Relaxed crystal structures

VO2F (Pmm2), relaxed in r2SCAN+U:
{"group": "Pmm2", "cell": {"a": 3.822, "b": 3.385, "c": 4.466}, "sites": [["V", "1a", 0, 0, 0], ["O", "1a", 0, 0, 0.3509], ["O", "1b", 0, 0.5, 0.8709], ["F", "1c", 0.5, 0, 0.9352]]}

VO2F (Pmma), relaxed in r2SCAN+U:
{"group": "Pmma", "cell": {"a": 6.732, "b": 3.817, "c": 4.533}, "sites": [["V", "2e", 0.25, 0, 0.1255], ["O", "2a", 0, 0, 0], ["O", "2e", 0.25, 0, 0.4718], ["F", "2f", 0.25, 0.5, 0.0594]]}

VO2F (Cmcm), relaxed in r2SCAN+U:
{"group": "Cmcm", "cell": {"a": 3.325, "b": 17.326, "c": 3.842}, "sites": [["V", "4c", 0, 0.1157, 0.25], ["O", "4c", 0, 0.2056, 0.25], ["O", "4c", 0, 0.5773, 0.25], ["F", "4c", 0, 0.9012, 0.25]]}

VO2F (C2/m), relaxed in r2SCAN+U:
{"group": "C2/m", "cell": {"a": 8.753, "b": 7.433, "c": 6.686, "beta": 91.77}, "sites": [["V", "8j", 0.0624, 0.2558, 0.2506], ["O", "4g", 0, 0.2091, 0], ["O", "4h", 0, 0.2776, 0.5], ["O", "8j", 0.2379, 0.2999, 0.2506], ["F", "4i", 0.0742, 0, 0.2974], ["F", "4i", 0.4903, 0, 0.205]]}

VO2F (Pbam), relaxed in r2SCAN+U:
{"group": "Pbam", "cell": {"a": 7.261, "b": 8.985, "c": 3.336}, "sites": [["V", "4g", 0.2389, 0.2704, 0], ["O", "4g", 0.3069, 0.4357, 0], ["O", "4h", 0.1956, 0.2079, 0.5], ["F", "4g", 0.4712, 0.175, 0]]}

NaVO3 (Amm2), relaxed in r2SCAN+U:
{"group": "Amm2", "cell": {"a": 3.525, "b": 5.544, "c": 5.725}, "sites": [["Na", "2a", 0, 0, 0.01], ["V", "2b", 0.5, 0, 0.5147], ["O", "2a", 0, 0, 0.4253], ["O", "4e", 0.5, 0.236, 0.6951]]}

AgVO3 (Pm), relaxed in r2SCAN+U:
{"group": "Pm", "cell": {"a": 3.835, "b": 3.323, "c": 4.862, "beta": 94.43}, "sites": [["Ag", "1a", 0, 0, 0], ["V", "1b", 0.5523, 0.5, 0.4904], ["O", "1a", 0.4573, 0, 0.3449], ["O", "1b", 0.5444, 0.5, 0.8332], ["O", "1b", -0.0207, 0.5, 0.4447]]}

NaVO3 (Pm), relaxed in r2SCAN+U:
{"group": "Pm", "cell": {"a": 3.751, "b": 3.468, "c": 4.498, "beta": 91.69}, "sites": [["Na", "1a", 0, 0, 0], ["V", "1b", 0.4739, 0.5, 0.4679], ["O", "1a", 0.5403, 0, 0.3475], ["O", "1b", 0.5067, 0.5, 0.8336], ["O", "1b", 0.0285, 0.5, 0.3895]]}

VO2F (Cmm2), relaxed in r2SCAN+U:
{"group": "Cmm2", "cell": {"a": 6.747, "b": 7.554, "c": 4.418}, "sites": [["V", "4c", 0.25, 0.25, 0], ["O", "4c", 0.25, 0.25, 0.3549], ["O", "4e", 0, 0.2202, 0.8741], ["F", "4d", 0.2903, 0, 0.9328]]}

VO2F (Cmc21), relaxed in r2SCAN+U:
{"group": "Cmc2_1", "cell": {"a": 7.438, "b": 6.788, "c": 8.488}, "sites": [["V", "8b", 0.2558, 0.245, 0], ["O", "8b", 0.2944, 0.2371, 0.1818], ["O", "8b", 0.2159, 0.0042, 0.9384], ["F", "4a", 0, 0.3, 0.0054], ["F", "4a", 0, 0.7138, 0.9272]]}

VO2F (Cc), relaxed in r2SCAN+U:
{"group": "Cc", "cell": {"a": 8.97, "b": 4.988, "c": 5.158, "beta": 122.56}, "sites": [["V", "4a", 0, 0.2335, 0], ["O", "4a", -0.0009, 0.0394, 0.7011], ["O", "4a", 0.2008, 0.3328, 0.1968], ["F", "4a", 0.4135, 0.0378, 0.6949]]}
